Relaxed surfaces of KP6Ga3Al2Sn (R3m)

Miller indices refer to the conventional cell with roughly a = 3.9 Å, c = 66.6 Å. A slab's termination, or an adsorbate's site, needn't be the most stable one. Unless it was free, the lattice is the bulk crystal's, which may come from another functional.

A (0001) slab (4 Al, 6 Ga, 2 K, 12 P and 2 Sn atoms), relaxed in r2SCAN with the first 16 atoms held:
26
Lattice="3.8865 0 0 0 6.7317 0 0 0 37.7968" pbc="T T F"
P 0 2.244 13.289
P 1.943 5.61 13.289
Al 0 0 14.02
Al 1.943 3.366 14.02
P 0 0 16.443
P 1.943 3.366 16.443
Al 1.943 1.122 17.179
Al 0 4.488 17.179
P 1.943 1.122 19.59
P 0 4.488 19.59
Ga 0 2.244 20.329
Ga 1.943 5.61 20.329
P 0 2.244 22.725
P 1.943 5.61 22.725
Sn 0 0 23.95
Sn 1.943 3.366 23.95
K 0 0.061 7.991
P 0 4.478 10.008
P 1.943 1.135 10.086
Ga 0 2.275 10.869
Ga 1.943 5.583 10.875
Ga 1.943 3.392 26.665
Ga 0 6.709 26.703
P 1.943 1.127 27.405
P 0 4.487 27.449
K 0 2.215 29.642

A (11-20) slab (12 Al, 18 Ga, 6 K, 36 P and 6 Sn atoms), relaxed in r2SCAN:
78
Lattice="6.7317 0 0 2.2439 22.2368 0 0 0 25.2764" pbc="T T F"
K 0.025 0.133 7.302
P 2.381 15.099 7.432
Sn 6.657 15.957 7.364
P 2.298 5.697 7.643
P 6.809 8.822 7.641
P 4.613 11.994 7.627
P 4.324 19.602 7.722
P 4.418 2.393 7.828
Ga 2.579 12.922 8.204
Ga 6.275 18.66 8.245
Ga 2.485 3.498 8.346
Al 7.003 6.594 8.291
Al 4.796 9.756 8.259
Sn 3.294 16.141 9.545
Al 1.088 9.537 9.644
P 5.638 15.096 9.611
K 5.555 22.124 9.581
P 1.056 2.296 9.735
Ga 5.555 3.16 9.743
Al 3.319 6.362 9.669
P 7.847 11.931 9.734
Ga 5.597 12.705 9.656
Ga 3.342 18.839 9.706
P 7.819 19.613 9.698
P 5.551 5.568 9.777
P 3.329 8.755 9.757
P 2.215 5.576 11.636
P 6.73 8.762 11.638
P 4.498 11.914 11.632
P 2.258 15.015 11.632
Sn 6.722 16.181 11.646
K 8.923 22.153 11.634
P 4.438 2.294 11.682
Ga 2.214 3.159 11.698
Al 6.703 6.348 11.714
Al 4.48 9.518 11.702
Ga 2.239 12.635 11.702
Ga 6.672 18.892 11.683
P 4.428 19.655 11.665
P 1.072 2.294 13.595
Ga 5.579 3.159 13.578
P 5.581 5.576 13.641
Al 3.337 6.348 13.562
P 3.364 8.762 13.639
Al 1.114 9.518 13.575
P 7.863 11.914 13.644
Ga 5.605 12.635 13.574
P 5.624 15.015 13.645
Sn 3.356 16.181 13.631
Ga 3.306 18.892 13.594
P 7.794 19.655 13.612
K 5.557 22.153 13.643
P 4.422 2.296 15.542
Ga 2.189 3.16 15.533
P 2.186 5.568 15.499
P 6.695 8.755 15.519
P 4.481 11.931 15.542
Al 6.685 6.362 15.607
Al 4.454 9.537 15.633
Ga 2.231 12.705 15.62
Ga 6.708 18.839 15.57
P 4.453 19.613 15.578
P 2.272 15.096 15.666
Sn 6.66 16.141 15.731
K 8.921 22.124 15.696
Ga 5.85 3.498 16.93
Al 3.637 6.594 16.985
Al 1.43 9.756 17.018
Ga 2.909 18.66 17.031
Ga 5.944 12.922 17.073
P 1.052 2.393 17.449
P 5.663 5.697 17.634
P 3.443 8.822 17.636
P 1.247 11.994 17.649
P 7.689 19.602 17.554
P 5.747 15.099 17.844
Sn 3.291 15.957 17.912
K 3.391 0.133 17.975

A (0001) slab (2 Al, 3 Ga, 1 K, 6 P and 1 Sn atoms), relaxed in r2SCAN with the first 7 atoms held:
13
Lattice="3.8865 0 0 -1.9433 3.3658 0 0 0 35.0522" pbc="T T F"
P 0 0 13.387
Ga 1.943 1.122 14.203
P 1.943 1.122 16.611
Al 0 2.244 17.342
P 0 2.244 19.765
Al 0 0 20.501
P 0 0 22.912
Ga 0 0 7.867
P 1.943 1.122 8.445
K 0 2.244 11.169
Ga 1.943 1.122 23.676
P 1.943 1.122 26.034
Sn 0 2.244 27.319

A (0 1 -1 26) slab (10 Al, 15 Ga, 5 K, 30 P and 5 Sn atoms), relaxed in r2SCAN with the first 19 atoms held:
65
Lattice="3.8865 0 0 0 36.6798 0 0 0 24.8587" pbc="T T F"
Al 1.943 6.509 10.702
P 0 5.173 10.801
Ga 1.943 1.037 10.926
P 0 36.329 10.957
K 0 31.375 11.861
P 1.943 18.924 12.183
Ga 0 14.795 12.319
P 1.943 13.454 12.411
Al 0 9.316 12.534
Sn 0 20.559 12.478
P 0 26.237 12.524
P 1.943 7.978 12.629
Ga 1.943 24.9 12.62
Al 0 3.832 12.743
P 1.943 2.497 12.841
P 1.943 33.652 12.998
Ga 0 35.04 12.967
K 1.943 28.698 13.902
P 0 16.247 14.224
K 0 0.074 7.773
P 1.943 24.446 8.077
P 1.943 18.742 8.203
P 1.943 13.193 8.374
P 0 31.757 8.387
P 1.943 7.661 8.624
Sn 0 26.006 8.558
P 1.943 2.31 8.764
Ga 0 19.857 8.776
Al 0 14.319 8.896
Ga 1.943 30.658 8.918
Al 0 8.809 9.152
Ga 0 3.449 9.311
K 1.943 33.963 9.873
Ga 1.943 17.485 10.217
P 0 21.712 10.168
P 0 16.156 10.332
Sn 1.943 23.382 10.378
Al 1.943 12.041 10.46
P 0 10.67 10.551
P 1.943 29.021 10.592
Ga 0 27.737 10.676
P 0 10.838 14.365
Ga 1.943 12.223 14.51
Sn 1.943 17.773 14.456
P 0 5.346 14.605
P 1.943 23.649 14.615
Al 1.943 6.712 14.684
Ga 0 22.326 14.658
P 0 36.542 14.837
Al 1.943 1.195 14.898
P 0 31.07 15.047
Ga 1.943 32.462 15.147
Ga 0 9.146 15.957
Ga 1.943 19.867 16.096
Al 0 3.623 16.191
P 1.943 13.385 16.494
Al 0 34.845 16.459
P 1.943 8.054 16.628
Sn 0 15.032 16.722
P 0 20.996 16.651
K 0 25.708 16.713
Ga 0 29.42 16.679
P 1.943 2.562 16.837
P 1.943 33.8 17.127
P 1.943 28.253 17.166

A (11-26) slab (12 Al, 18 Ga, 6 K, 36 P and 6 Sn atoms), relaxed in r2SCAN with the first 31 atoms held:
78
Lattice="6.7317 0 0 2.2439 22.5739 0 0 0 27.9153" pbc="T T F"
P 7.854 11.379 11.728
Ga 5.61 12.107 11.855
P 4.488 1.661 12.002
Ga 2.244 2.465 12.142
P 5.61 14.467 12.267
Sn 3.366 15.674 12.478
P 2.244 4.837 12.557
Al 6.732 5.557 12.683
Ga 3.366 18.377 12.951
P 6.732 7.944 13.1
P 7.854 19.101 13.077
Al 4.488 8.669 13.227
K 5.61 21.65 13.523
P 4.488 11.044 13.642
Ga 2.244 11.772 13.769
P 1.122 1.326 13.916
Ga 5.61 2.13 14.057
P 2.244 14.132 14.182
Sn 6.732 15.339 14.393
P 5.61 4.503 14.471
Al 3.366 5.223 14.597
Ga 6.732 18.043 14.865
P 3.366 7.609 15.014
P 4.488 18.766 14.992
Al 1.122 8.335 15.141
K 2.244 21.315 15.437
P 1.122 10.709 15.556
Ga 5.61 11.438 15.683
P 4.488 0.992 15.83
Ga 2.244 1.796 15.971
P 5.61 13.798 16.096
K 6.602 4.161 6.869
P 4.477 2.397 8.169
P 2.291 5.643 8.63
Ga 2.582 3.325 8.971
P 7.722 19.449 9.039
P 6.824 8.773 9.156
K 5.638 22.208 9.207
Al 7.053 6.505 9.512
P 4.614 11.873 9.712
Ga 2.945 19.029 9.807
Al 4.791 9.565 9.916
P 1.108 1.939 10.067
Ga 5.601 2.754 10.215
P 2.402 14.997 10.178
Sn 6.69 15.785 10.318
Ga 2.587 12.701 10.458
P 5.58 5.146 10.643
Al 3.349 5.938 10.749
Ga 6.824 18.462 11.003
P 3.338 8.28 11.187
P 4.62 19.439 11.203
Al 1.096 9.057 11.279
K 8.911 21.959 11.475
Sn 3.346 14.938 16.294
P 2.204 4.166 16.366
Al 6.7 4.935 16.562
Ga 3.329 17.57 16.719
P 6.694 7.294 16.922
P 7.839 18.469 16.925
Al 4.451 8.047 17.122
Ga 5.903 1.913 17.422
P 4.489 10.405 17.481
Ga 2.254 11.161 17.648
P 1.104 0.732 17.729
Al 3.645 4.947 18.002
K 5.435 20.749 18
P 2.44 13.486 18.124
Ga 6.471 17.009 18.066
Sn 6.859 14.423 18.309
P 5.687 3.967 18.467
Al 1.412 8.069 18.568
P 4.362 17.288 18.853
P 3.435 7.042 18.995
Ga 5.922 11.232 19.145
P 1.223 10.183 19.541
P 5.757 13.287 20.225
Sn 3.579 14.842 20.151
